Relaxed structures from a DFT study of Cr on Ga's site at the threading screw (c-type) dislocation in GaN (P63mc)

They can include metastable forms and reference structures, such as a clean host or a free molecule. Learned potentials proposed many of the starting structures, and made any amorphous part.

The defect in the dipole's cell (CrGa335N336, charge -1, net moment 4 μB), relaxed in r2SCAN:
672
Lattice="17.5781 -19.2567 2.5678 20.6375 19.2567 -2.5087 0 0 10.3674" pbc="T T T"
N 15.38 13.305 -1.403
N 16.966 10.537 -1.342
N 23.314 10.561 -1.298
N 24.898 13.326 -1.288
N 20.139 10.553 -1.242
N 18.547 13.315 -1.196
N 21.723 13.323 -1.162
N 20.117 16.085 -0.956
N 23.295 16.091 -0.992
Ga 13.75 8.703 -0.919
Ga 26.525 8.719 -0.876
Ga 15.346 11.46 -0.807
Ga 15.344 5.952 -0.656
Ga 24.925 5.98 -0.662
Ga 16.941 8.707 -0.684
Ga 23.331 8.725 -0.659
Ga 24.928 11.472 -0.727
Ga 20.136 8.718 -0.595
Ga 18.536 11.464 -0.622
Ga 21.732 11.47 -0.596
Ga 16.932 14.218 -0.586
Ga 18.54 5.965 -0.504
Ga 21.733 5.977 -0.504
Ga 20.127 14.215 -0.466
Ga 23.322 14.22 -0.509
N 4.257 3.24 -0.252
Ga 16.952 3.214 -0.322
Ga 20.142 3.225 -0.271
Ga 23.325 3.24 -0.333
Ga 18.513 16.963 -0.256
Ga 21.703 16.965 -0.23
Ga 12.198 0.46 0.024
Ga 15.384 0.466 -0.004
Ga 18.567 0.47 0.01
Ga 21.738 0.483 0.02
Ga 24.882 0.515 -0.002
N 32.871 3.213 -0.01
N 7.499 3.23 0.059
N 9.265 0.387 0.236
Ga 2.639 2.287 0.229
Ga 17.008 -2.286 0.328
Ga 23.385 -2.262 0.385
Ga 5.832 2.285 0.353
Ga 34.465 2.268 0.37
N 28.25 -3.165 0.475
Ga 13.826 -2.286 0.486
N 31.214 5.943 0.491
N 9.054 5.951 0.502
Ga 26.566 -2.231 0.61
Cr 31.175 2.206 0.622
N 10.621 8.706 0.694
N 29.656 8.725 0.749
Ga 24.983 -5.013 0.782
N 8.95 -3.15 0.78
N 10.74 3.215 0.809
N 29.42 3.213 0.764
Ga 32.869 4.982 0.838
N 7.432 -5.93 0.925
Ga 12.244 -5.029 0.913
Ga 10.635 -2.248 0.942
Ga 9.052 2.384 0.873
Ga 7.396 5.032 0.872
N 12.221 5.946 0.972
N 28.043 5.978 0.952
N 13.792 8.699 1.037
Ga 10.651 -7.779 1.148
Ga 26.57 -7.778 1.077
N 31.378 -3.157 1.122
Ga 8.987 7.781 1.149
N 26.48 8.735 1.079
N 15.391 11.444 1.146
Ga 28.154 -4.989 1.178
N 24.899 11.497 1.228
N 5.816 -3.168 1.318
N 15.37 5.922 1.301
N 24.892 5.959 1.292
N 16.963 8.689 1.27
N 23.311 8.723 1.294
N 18.554 11.466 1.331
Ga 29.741 -7.782 1.439
Ga 9.065 -4.991 1.368
N 13.799 3.138 1.441
N 26.434 3.177 1.363
Ga 10.583 5.025 1.391
Ga 29.682 5.005 1.357
N 20.136 8.708 1.359
N 21.726 11.48 1.358
N 16.979 14.228 1.368
N 23.311 14.252 1.445
Ga 7.48 -7.778 1.506
N 34.518 -3.164 1.5
Ga 29.741 -2.177 1.515
N 18.548 5.935 1.45
N 21.723 5.95 1.451
Ga 12.164 7.79 1.535
N 20.14 14.237 1.487
N 16.967 3.166 1.635
N 23.309 3.185 1.624
Ga 28.109 7.802 1.562
Ga 13.757 10.541 1.641
Ga 31.327 -5.021 1.666
N 7.165 -0.375 1.665
N 28.217 0.356 1.717
N 20.143 3.18 1.685
Ga 26.522 10.564 1.724
N 18.553 16.996 1.697
N 21.718 17.001 1.724
Ga 5.878 -5.036 1.788
N 1.026 -0.41 1.848
N 4.167 -0.393 1.805
N 32.866 -0.356 1.837
Ga 26.52 5.053 1.833
Ga 15.346 7.785 1.839
Ga 15.369 13.264 1.828
Ga 7.398 -2.257 1.892
N 36.068 -0.407 1.905
Ga 28.074 2.301 1.873
Ga 13.751 5.029 1.87
Ga 24.928 7.81 1.859
Ga 16.95 10.531 1.888
Ga 23.333 10.559 1.931
Ga 24.929 13.317 1.939
N 29.524 -0.259 2.042
N 12.251 0.29 1.979
N 15.412 0.394 1.952
N 18.585 0.418 1.966
N 21.769 0.425 1.978
N 24.967 0.413 1.963
Ga 18.543 7.793 1.999
Ga 21.737 7.806 2.007
Ga 20.139 10.549 1.988
Ga 18.542 13.291 2.032
Ga 32.898 -2.27 2.122
Ga 12.23 2.219 2.057
Ga 16.948 5.043 2.101
Ga 23.332 5.059 2.094
Ga 21.733 13.303 2.067
N 18.625 -16.023 2.246
Ga 4.25 -2.282 2.188
N 2.626 2.35 2.185
Ga 20.142 5.052 2.168
Ga 23.323 16.057 2.235
N 15.427 -16.032 2.298
N 17.016 -2.338 2.282
N 20.207 -2.327 2.266
N 23.41 -2.324 2.344
Ga 8.807 0.342 2.31
Ga 15.379 2.288 2.321
Ga 24.918 2.315 2.297
N 5.81 2.378 2.302
N 34.448 2.355 2.337
Ga 20.127 16.044 2.271
N 13.837 -2.363 2.438
Ga 18.559 2.3 2.402
Ga 21.742 2.309 2.404
N 17.007 -13.289 2.501
N 20.217 -13.284 2.509
N 18.614 -5.072 2.488
N 21.812 -5.063 2.535
N 18.611 -10.549 2.607
N 17.012 -7.813 2.633
N 20.214 -7.807 2.618
N 15.418 -5.083 2.588
N 26.643 -2.344 2.59
Ga 2.601 0.461 2.586
Ga 5.718 0.472 2.585
Ga 31.351 0.633 2.616
N 13.794 -13.287 2.655
N 23.429 -13.288 2.691
N 15.405 -10.553 2.687
N 21.818 -10.545 2.684
N 25.01 -5.051 2.737
Ga 17.005 -0.454 2.704
Ga 20.182 -0.446 2.708
Ga 23.371 -0.433 2.735
Ga 34.473 0.454 2.661
Ga 37.652 0.454 2.657
N 31.185 2.542 2.655
Ga 17.027 -16.976 2.795
N 13.811 -7.82 2.8
N 23.415 -7.8 2.755
Ga 13.845 -0.461 2.756
Ga 26.578 -0.429 2.752
N 8.967 2.269 2.829
N 7.425 5.06 2.826
N 32.854 5.105 2.801
N 12.195 -10.547 2.917
N 25.018 -10.549 2.915
N 12.233 -5.094 2.865
N 10.681 -2.424 2.902
N 26.604 -7.796 3.033
Ga 18.617 -3.202 2.982
Ga 21.805 -3.189 3.017
Ga 4.205 3.211 2.974
Ga 15.415 -14.234 3.118
Ga 18.609 -14.223 3.056
Ga 21.796 -14.22 3.145
N 10.61 -7.776 3.105
N 28.204 -5.059 3.137
Ga 15.444 -3.213 3.071
Ga 10.717 -0.538 3.11
N 9.034 7.768 3.107
Ga 17.016 -11.475 3.237
Ga 20.203 -11.466 3.239
Ga 17.028 -5.963 3.207
Ga 20.21 -5.952 3.184
Ga 25.004 -3.165 3.188
Ga 32.868 3.225 3.213
Ga 15.431 -8.725 3.345
Ga 18.615 -8.714 3.258
Ga 21.799 -8.706 3.323
Ga 23.394 -5.941 3.311
N 9.012 -4.995 3.329
Ga 7.38 3.179 3.271
N 29.619 5.068 3.311
Ga 13.826 -11.48 3.39
Ga 23.387 -11.466 3.401
N 29.787 -7.796 3.396
Ga 13.853 -5.981 3.388
Ga 12.303 -3.245 3.368
N 10.629 4.971 3.353
Ga 24.978 -8.708 3.536
N 7.435 -7.758 3.463
N 29.933 -2.468 3.46
N 12.205 7.753 3.494
N 28.062 7.804 3.52
Ga 12.237 -8.717 3.576
Ga 26.562 -5.945 3.601
N 31.417 -5.083 3.616
N 13.792 10.529 3.597
Ga 10.647 -11.493 3.69
Ga 10.656 -5.941 3.732
N 5.847 -4.983 3.746
Ga 28.199 -3.222 3.694
Ga 8.981 5.927 3.726
Ga 31.29 5.944 3.713
N 26.487 10.566 3.68
N 27.946 2.256 3.819
N 13.796 4.986 3.828
N 26.459 5.047 3.79
N 15.377 7.764 3.795
N 24.894 7.804 3.814
N 16.967 10.535 3.842
N 15.382 13.3 3.78
Ga 9.065 -8.705 3.91
Ga 28.152 -8.709 3.865
N 7.432 -2.174 3.851
Ga 29.638 3.222 3.87
Ga 10.574 8.703 3.921
N 20.14 10.551 3.941
N 23.313 10.562 3.885
N 24.897 13.328 3.895
Ga 29.751 -5.961 4.022
Ga 9.081 -3.17 3.985
N 12.242 2.177 4.002
Ga 10.566 3.138 4.002
N 23.302 5.04 4.047
N 18.552 7.78 3.952
N 21.724 7.795 3.96
Ga 29.704 8.714 3.974
N 18.55 13.31 3.987
N 21.724 13.322 4.021
N 32.993 -2.261 4.069
N 4.258 -2.235 4.143
Ga 29.746 -0.67 4.093
N 16.965 5.012 4.055
N 20.137 5.028 4.122
Ga 7.479 -5.936 4.152
N 24.865 2.283 4.248
Ga 12.155 5.934 4.199
Ga 28.106 5.977 4.185
N 20.121 16.082 4.227
N 23.296 16.091 4.191
N 15.382 2.247 4.275
Ga 13.75 8.702 4.265
Ga 26.521 8.728 4.309
Ga 31.394 -3.293 4.372
N 18.555 2.265 4.357
N 21.721 2.275 4.357
Ga 15.347 11.457 4.377
Ga 5.897 -3.179 4.542
N 2.65 0.501 4.539
N 5.853 0.534 4.517
Ga 15.344 5.952 4.527
Ga 24.922 5.985 4.52
Ga 16.941 8.705 4.5
Ga 23.33 8.726 4.524
Ga 24.926 11.475 4.457
N 31.328 0.448 4.573
N 34.509 0.489 4.614
N 37.681 0.492 4.611
Ga 26.504 3.254 4.587
Ga 20.135 8.718 4.589
Ga 18.537 11.461 4.562
Ga 21.732 11.47 4.588
Ga 16.936 14.21 4.598
Ga 34.523 -3.222 4.725
N 13.777 -0.51 4.713
N 16.976 -0.491 4.659
N 20.156 -0.483 4.662
N 23.312 -0.479 4.688
N 26.399 -0.484 4.71
Ga 13.742 3.2 4.663
Ga 18.54 5.965 4.679
Ga 21.732 5.978 4.68
Ga 20.128 14.213 4.718
Ga 23.322 14.221 4.674
N 17.014 -16.916 4.753
N 18.6 -3.227 4.937
Ga 7.508 -0.406 4.904
Ga 28.011 0.516 4.915
N 4.255 3.24 4.931
Ga 16.951 3.214 4.862
Ga 20.141 3.225 4.914
Ga 23.321 3.243 4.853
Ga 18.517 16.957 4.928
N 18.61 -14.174 5.011
N 15.394 -3.233 5.027
N 21.805 -3.222 4.974
Ga 4.259 -0.451 5.038
Ga 32.896 -0.489 5.03
Ga 21.705 16.964 4.953
N 15.411 -14.177 5.076
N 21.806 -14.167 5.099
N 20.214 -5.964 5.139
N 25.016 -3.217 5.149
Ga 1.058 -0.461 5.076
Ga 36.086 -0.471 5.13
N 10.466 -0.407 5.09
N 17.011 -11.441 5.191
N 20.213 -11.438 5.193
N 18.613 -8.703 5.211
N 17.008 -5.967 5.161
Ga 12.198 0.46 5.207
Ga 15.384 0.467 5.18
Ga 18.567 0.47 5.194
Ga 21.738 0.483 5.204
Ga 24.882 0.514 5.181
N 7.499 3.23 5.243
N 32.837 3.228 5.172
N 13.81 -11.435 5.345
N 15.408 -8.703 5.299
N 21.818 -8.704 5.277
N 13.798 -5.965 5.344
N 23.421 -5.963 5.267
N 12.169 -3.208 5.332
N 23.414 -11.448 5.356
N 9.265 0.387 5.42
Ga 2.636 2.287 5.412
Ga 15.417 -16.059 5.524
Ga 18.604 -16.051 5.475
N 12.201 -8.703 5.533
N 25.018 -8.717 5.493
Ga 17.008 -2.285 5.511
Ga 20.196 -2.279 5.493
Ga 5.831 2.285 5.537
N 10.608 -11.459 5.649
N 26.621 -5.957 5.56
Ga 23.385 -2.262 5.569
Ga 34.467 2.265 5.552
Ga 17.013 -13.304 5.729
Ga 20.196 -13.297 5.738
N 10.592 -5.937 5.692
Ga 18.613 -5.035 5.718
N 28.246 -3.176 5.652
Ga 13.826 -2.286 5.669
N 9.054 5.951 5.686
N 31.231 5.958 5.675
Ga 18.609 -10.546 5.837
N 28.2 -8.726 5.823
Ga 20.207 -7.787 5.848
Ga 15.427 -5.041 5.818
Ga 21.8 -5.027 5.764
Ga 26.566 -2.233 5.794
Ga 31.275 2.259 5.8
N 29.579 3.206 5.826
Ga 13.834 -13.299 5.878
Ga 23.379 -13.301 5.917
Ga 15.426 -10.548 5.916
Ga 21.795 -10.542 5.913
N 9.021 -8.7 5.867
Ga 17.02 -7.793 5.863
N 10.62 8.705 5.877
N 29.659 8.725 5.932
Ga 13.834 -7.796 6.03
Ga 23.393 -7.784 5.984
N 29.793 -5.953 5.98
Ga 24.982 -5.014 5.965
N 8.95 -3.149 5.964
N 10.74 3.215 5.993
Ga 32.877 5.011 6.041
Ga 12.239 -10.55 6.143
Ga 24.981 -10.552 6.143
N 7.432 -5.928 6.109
Ga 12.245 -5.027 6.096
Ga 10.635 -2.247 6.125
Ga 9.052 2.384 6.057
Ga 7.395 5.032 6.056
N 28.07 5.959 6.141
N 12.222 5.946 6.156
N 13.793 8.698 6.221
Ga 10.652 -7.776 6.332
Ga 26.569 -7.78 6.261
N 31.385 -3.169 6.303
Ga 8.987 7.781 6.332
N 26.488 8.728 6.265
N 15.392 11.441 6.33
Ga 28.152 -4.997 6.361
N 24.902 11.494 6.413
N 5.816 -3.167 6.502
N 26.503 3.17 6.542
Ga 29.717 4.995 6.522
N 15.371 5.921 6.484
N 24.904 5.953 6.476
N 16.964 8.688 6.454
N 20.139 8.706 6.543
N 23.315 8.719 6.479
N 18.555 11.463 6.515
N 21.728 11.478 6.542
Ga 29.741 -7.784 6.623
Ga 9.065 -4.989 6.551
N 13.8 3.138 6.625
Ga 10.583 5.025 6.575
N 18.55 5.933 6.634
N 21.729 5.947 6.635
N 16.981 14.221 6.552
N 23.312 14.25 6.629
Ga 7.479 -7.775 6.689
N 34.528 -3.177 6.68
Ga 29.731 -2.208 6.688
Ga 12.164 7.789 6.719
Ga 28.118 7.793 6.746
N 20.142 14.235 6.671
N 7.165 -0.374 6.849
N 16.97 3.166 6.819
N 23.332 3.183 6.809
Ga 13.757 10.54 6.825
Ga 31.329 -5.028 6.852
N 28.242 0.362 6.885
N 20.151 3.179 6.87
Ga 26.525 10.56 6.908
N 18.554 16.991 6.881
N 21.719 16.999 6.908
Ga 5.878 -5.034 6.972
N 1.029 -0.411 7.031
N 4.168 -0.392 6.989
N 32.899 -0.392 6.989
Ga 28.16 2.302 7.039
Ga 26.535 5.048 7.019
Ga 15.347 7.785 7.023
Ga 24.933 7.806 7.043
Ga 15.37 13.261 7.011
Ga 7.399 -2.256 7.076
N 36.077 -0.415 7.088
N 15.413 0.394 7.136
N 24.976 0.413 7.144
Ga 13.751 5.029 7.054
Ga 16.951 10.529 7.072
Ga 23.335 10.557 7.115
Ga 24.93 13.315 7.123
N 29.528 -0.295 7.202
N 12.252 0.289 7.163
N 18.587 0.418 7.15
N 21.773 0.425 7.162
Ga 12.23 2.219 7.241
Ga 18.544 7.792 7.183
Ga 21.739 7.804 7.191
Ga 20.141 10.547 7.172
Ga 18.543 13.288 7.217
Ga 32.91 -2.293 7.305
Ga 16.949 5.042 7.285
Ga 23.34 5.058 7.279
Ga 21.735 13.301 7.251
N 18.62 -16.022 7.43
Ga 4.25 -2.282 7.371
N 20.208 -2.326 7.449
N 2.628 2.35 7.368
Ga 20.146 5.051 7.353
Ga 23.323 16.055 7.418
N 15.413 -16.025 7.48
N 17.016 -2.337 7.466
N 23.412 -2.322 7.528
Ga 8.807 0.342 7.493
Ga 15.38 2.288 7.505
Ga 24.95 2.314 7.475
N 34.465 2.338 7.507
N 5.81 2.378 7.486
Ga 20.128 16.043 7.455
N 13.837 -2.363 7.621
Ga 18.564 2.3 7.586
Ga 21.754 2.309 7.587
N 17.007 -13.288 7.684
N 20.217 -13.284 7.693
N 18.614 -5.071 7.672
N 21.812 -5.062 7.719
N 13.797 -13.289 7.838
N 18.612 -10.548 7.79
N 17.012 -7.813 7.817
N 20.214 -7.806 7.802
N 15.419 -5.082 7.772
N 26.647 -2.339 7.773
Ga 34.482 0.44 7.845
Ga 2.603 0.461 7.77
Ga 5.719 0.472 7.768
Ga 31.382 0.521 7.804
Ga 37.656 0.452 7.841
N 31.277 2.398 7.761
N 23.429 -13.289 7.874
N 15.406 -10.553 7.87
N 21.818 -10.545 7.867
N 23.415 -7.8 7.939
N 25.01 -5.049 7.921
Ga 13.846 -0.461 7.94
Ga 17.006 -0.454 7.888
Ga 20.185 -0.444 7.891
Ga 23.377 -0.429 7.919
Ga 26.591 -0.421 7.935
Ga 17.02 -16.974 7.978
N 13.813 -7.819 7.984
N 12.233 -5.094 8.049
N 8.967 2.269 8.013
N 7.425 5.06 8.01
N 32.849 5.074 7.991
N 25.018 -10.55 8.099
N 12.2 -10.543 8.101
N 10.681 -2.424 8.085
Ga 18.609 -14.222 8.241
N 26.602 -7.8 8.217
Ga 18.617 -3.202 8.165
Ga 21.806 -3.188 8.201
Ga 4.206 3.212 8.158
Ga 15.419 -14.23 8.307
Ga 21.796 -14.22 8.329
N 10.611 -7.775 8.289
N 28.198 -5.068 8.32
Ga 15.444 -3.213 8.254
Ga 10.717 -0.538 8.293
N 9.034 7.768 8.29
Ga 17.017 -11.474 8.421
Ga 20.204 -11.466 8.423
Ga 18.615 -8.714 8.442
Ga 17.029 -5.963 8.391
Ga 20.211 -5.951 8.368
Ga 25.006 -3.162 8.37
Ga 32.881 3.18 8.42
Ga 15.431 -8.725 8.529
Ga 21.799 -8.706 8.507
Ga 23.394 -5.94 8.494
N 9.012 -4.995 8.513
Ga 7.38 3.179 8.455
N 10.629 4.972 8.537
N 29.63 4.993 8.491
Ga 13.829 -11.477 8.575
Ga 23.386 -11.467 8.585
N 7.436 -7.759 8.647
N 29.786 -7.798 8.58
Ga 13.854 -5.98 8.572
Ga 12.303 -3.244 8.552
N 29.921 -2.508 8.625
Ga 24.976 -8.71 8.72
N 12.205 7.754 8.677
N 28.069 7.785 8.702
Ga 12.239 -8.715 8.76
Ga 26.558 -5.95 8.786
N 31.418 -5.09 8.801
N 13.792 10.531 8.781
Ga 10.651 -11.483 8.878
Ga 10.656 -5.941 8.916
N 5.848 -4.984 8.93
Ga 28.191 -3.234 8.88
Ga 8.981 5.927 8.91
Ga 31.285 5.918 8.9
N 26.489 10.559 8.864
Ga 28.152 -8.71 9.049
N 7.432 -2.174 9.034
N 27.956 2.237 8.991
N 13.796 4.986 9.011
N 26.46 5.034 8.973
N 15.377 7.765 8.978
N 24.896 7.799 8.997
Ga 9.065 -8.705 9.094
N 18.552 7.78 9.136
N 21.724 7.795 9.144
Ga 10.574 8.704 9.104
Ga 29.75 -5.963 9.205
Ga 9.081 -3.17 9.168
N 12.242 2.177 9.185
Ga 10.566 3.138 9.185
Ga 29.64 3.175 9.173
N 16.965 5.013 9.239
N 23.303 5.038 9.231
Ga 29.704 8.706 9.16
Ga 7.48 -5.937 9.336
N 32.996 -2.278 9.251
N 4.259 -2.235 9.327
Ga 29.732 -0.713 9.255
N 20.137 5.028 9.306
N 24.868 2.279 9.424
Ga 12.155 5.934 9.383
Ga 28.112 5.953 9.367
N 15.382 2.247 9.459
N 18.556 2.265 9.54
N 21.723 2.275 9.54
Ga 31.391 -3.295 9.553
Ga 5.898 -3.18 9.726
N 31.299 0.343 9.709
N 2.651 0.5 9.723
N 5.853 0.534 9.701
N 16.976 -0.492 9.843
N 20.156 -0.483 9.845
N 34.501 0.478 9.8
N 37.68 0.489 9.795
Ga 13.743 3.2 9.847
Ga 26.512 3.242 9.774
N 17.019 -16.918 9.934
Ga 34.523 -3.226 9.909
N 13.777 -0.51 9.896
N 23.311 -0.479 9.871
N 26.397 -0.483 9.895
N 18.6 -3.227 10.121
Ga 7.508 -0.407 10.088
Ga 28.023 0.496 10.11
N 18.609 -14.175 10.195
N 15.393 -3.234 10.211
N 21.805 -3.222 10.157
Ga 4.26 -0.451 10.222
Ga 32.879 -0.488 10.224
N 15.409 -14.182 10.262
N 21.806 -14.167 10.283
N 17.007 -5.968 10.345
N 20.214 -5.964 10.322
N 25.017 -3.216 10.332
Ga 1.058 -0.462 10.259
Ga 36.082 -0.472 10.313
N 10.466 -0.408 10.274
N 17.009 -11.443 10.375
N 20.212 -11.438 10.376
N 18.612 -8.704 10.395
N 13.806 -11.446 10.529
N 23.414 -11.448 10.54
N 15.407 -8.707 10.483
N 21.818 -8.703 10.461
N 13.797 -5.967 10.529
N 23.422 -5.962 10.451
N 12.168 -3.209 10.516
Ga 15.421 -16.066 10.71
Ga 18.606 -16.052 10.658
N 12.199 -8.71 10.717
N 25.019 -8.716 10.677
N 26.622 -5.955 10.745
Ga 20.196 -2.279 10.677
N 10.605 -11.478 10.836
Ga 17.011 -13.306 10.914
Ga 20.196 -13.297 10.922
N 10.592 -5.94 10.876
Ga 18.612 -5.036 10.901
Ga 21.8 -5.028 10.948
Ga 18.608 -10.547 11.021
N 28.2 -8.725 11.007
Ga 17.019 -7.795 11.047
Ga 20.206 -7.788 11.032
Ga 15.426 -5.042 11.002
Ga 13.828 -13.311 11.068
Ga 23.379 -13.301 11.1
Ga 15.422 -10.553 11.1
Ga 21.795 -10.542 11.096
N 9.021 -8.707 11.051
Ga 13.832 -7.799 11.214
Ga 23.393 -7.783 11.167
N 29.793 -5.95 11.163
Ga 12.235 -10.56 11.328
Ga 24.981 -10.551 11.327
